Relaxed surfaces of LiTaO3 (Pnma)

Miller indices refer to the conventional cell with roughly a = 5.1 Å, b = 8.8 Å, c = 4.8 Å. A slab's termination, or an adsorbate's site, needn't be the most stable one. Unless it was free, the lattice is the bulk crystal's, which may come from another functional.

A (011) slab (24 Li, 72 O and 24 Ta atoms), relaxed in r2SCAN:
120
Lattice="5.0759 0 0 0 19.4209 0 0 0 27.2409" pbc="T T F"
O 3.224 9.711 7.294
O 3.049 0.307 7.376
O 4.624 5.151 7.387
Li 2.443 2.009 7.535
Li 5.072 6.976 7.516
O 4.094 14.796 7.508
O 1.103 2.837 8.661
O 1.385 7.654 8.687
Li 2.701 15.843 8.694
O 1.511 17.396 8.722
Ta 2.794 9.032 8.833
O 1.098 12.565 8.762
Ta 2.861 18.737 8.848
Ta 4.816 4.197 8.871
Ta 4.739 13.905 8.883
O 3.542 2.688 9.017
O 4.118 17.254 9.022
O 4.025 7.481 9.066
O 3.566 12.347 9.167
Li 5.065 11.146 9.353
Li 0.051 1.449 9.652
Li 2.502 6.354 9.688
O 1.49 0.207 9.934
O 1.397 9.895 9.923
O 1.09 14.818 9.894
O 1.099 5.031 9.988
Ta 2.24 3.371 10.322
O 3.548 4.857 10.271
Ta 0.274 8.252 10.301
O 4.039 9.693 10.258
Ta 2.21 13.144 10.286
O 3.529 14.59 10.305
Ta 0.347 17.92 10.262
O 4.113 19.413 10.283
O 0.521 2.773 11.234
O 1.987 7.64 11.262
O 0.522 12.66 11.373
O 2.043 17.543 11.382
Li 2.498 10.251 11.535
Li 0.039 14.98 11.545
Li 2.521 0.104 11.589
Li 5.072 5.273 11.581
O 3.1 2.659 11.83
O 4.508 7.381 11.784
O 3.053 12.211 11.81
O 4.574 17.094 11.776
O 1.042 0.589 12.832
Ta 4.776 1.993 12.844
O 1.498 5.442 12.847
Ta 2.815 6.882 12.828
O 0.991 10.328 12.827
Ta 4.759 11.779 12.813
O 1.539 15.167 12.849
Ta 2.863 16.589 12.815
O 3.578 0.395 13.171
O 4.025 5.246 13.212
O 3.529 10.084 13.217
O 4.087 14.947 13.194
Li 2.525 3.955 13.543
Li 0.028 18.529 13.54
Li 5.063 8.94 13.697
Li 2.566 13.787 13.701
O 0.991 2.811 14.023
O 1.487 7.649 14.029
O 1.549 17.369 14.047
O 1.04 12.5 14.07
Ta 2.221 1.116 14.427
O 3.529 2.567 14.414
Ta 0.277 6.013 14.413
O 4.036 7.453 14.394
Ta 2.238 10.902 14.397
O 3.58 12.306 14.409
Ta 0.325 15.727 14.426
O 4.077 17.149 14.392
O 0.515 0.684 15.431
O 0.562 10.236 15.411
O 1.97 5.514 15.457
O 2.036 15.222 15.465
Li 5.036 2.644 15.706
Li 2.534 7.622 15.66
Li 5.059 12.791 15.652
Li 2.576 17.336 15.696
O 3.06 0.235 15.868
O 4.581 14.773 15.859
O 4.525 5.255 15.979
O 3.059 10.122 16.007
Ta 2.812 4.643 16.94
Ta 4.778 9.524 16.919
O 0.991 17.726 16.936
O 1.501 3.202 16.983
O 1.01 8.038 16.97
O 1.575 12.903 16.958
Ta 2.885 14.396 16.979
Ta 4.748 19.172 16.955
O 3.935 3 17.318
O 3.637 7.864 17.253
O 4.028 12.688 17.307
O 3.628 17.498 17.347
Li 5.04 6.541 17.553
Li 2.589 11.446 17.589
Li 2.527 1.749 17.888
O 1.028 0.548 18.074
O 1.487 5.414 18.175
O 1.004 10.207 18.224
O 1.58 15.062 18.219
Ta 0.256 3.863 18.408
Ta 2.278 8.698 18.37
Ta 0.324 13.579 18.393
Ta 2.201 18.41 18.358
O 3.636 0.33 18.479
O 4.049 14.92 18.519
Li 0.163 16.473 18.547
O 3.923 5.241 18.554
O 3.641 10.058 18.58
Li 2.534 5.92 19.725
Li 4.98 10.886 19.706
O 1.556 17.519 19.733
O 0.686 3.184 19.947
O 2.086 7.744 19.854
O 0.511 12.588 19.865

A (001) slab (12 Li, 36 O and 12 Ta atoms), relaxed in r2SCAN with the first 36 atoms held:
60
Lattice="5.0759 0 0 0 8.4965 0 0 0 31.8967" pbc="T T F"
O 1.989 2.124 12.151
O 1.026 5.117 12.219
O 1.026 7.628 12.219
O 3.564 5.117 12.626
O 3.564 7.628 12.626
O 4.527 2.124 12.693
Ta 2.25 6.372 13.33
Li 0 0 13.598
Li 0 4.248 13.598
Ta 2.826 2.124 13.865
O 0.549 6.372 14.502
O 1.512 0.869 14.569
O 1.512 3.38 14.569
O 4.05 0.869 14.977
O 4.05 3.38 14.977
O 3.087 6.372 15.044
Ta 0.288 2.124 15.681
Li 2.538 0 15.948
Li 2.538 4.248 15.948
Ta 4.788 6.372 16.216
O 1.989 2.124 16.853
O 1.026 5.117 16.92
O 1.026 7.628 16.92
O 3.564 5.117 17.327
O 3.564 7.628 17.327
O 4.527 2.124 17.395
Ta 2.25 6.372 18.032
Li 0 0 18.299
Li 0 4.248 18.299
Ta 2.826 2.124 18.566
O 0.549 6.372 19.204
O 1.512 0.869 19.271
O 1.512 3.38 19.271
O 4.05 0.869 19.678
O 4.05 3.38 19.678
O 3.087 6.372 19.745
O 2.994 2.121 7.546
Li 5.065 8.201 9.096
Ta 2.722 2.176 9.257
O 1.352 0.861 9.845
O 1.346 3.402 9.906
O 4.57 6.561 9.888
O 3.976 0.893 10.163
O 3.949 3.391 10.271
Ta 0.204 2.17 10.91
Li 2.48 0.225 11.309
Li 2.461 4.066 11.32
Ta 4.781 6.377 11.63
Ta 0.295 2.129 20.267
Li 2.596 4.473 20.588
Li 2.615 8.314 20.577
Ta 4.872 6.418 20.987
O 1.127 7.639 21.625
O 1.099 5.141 21.734
O 0.506 2.313 22.008
O 3.73 7.65 21.991
O 3.724 5.109 22.051
Ta 2.354 6.424 22.639
Li 0.011 3.953 22.8
O 2.082 6.37 24.351
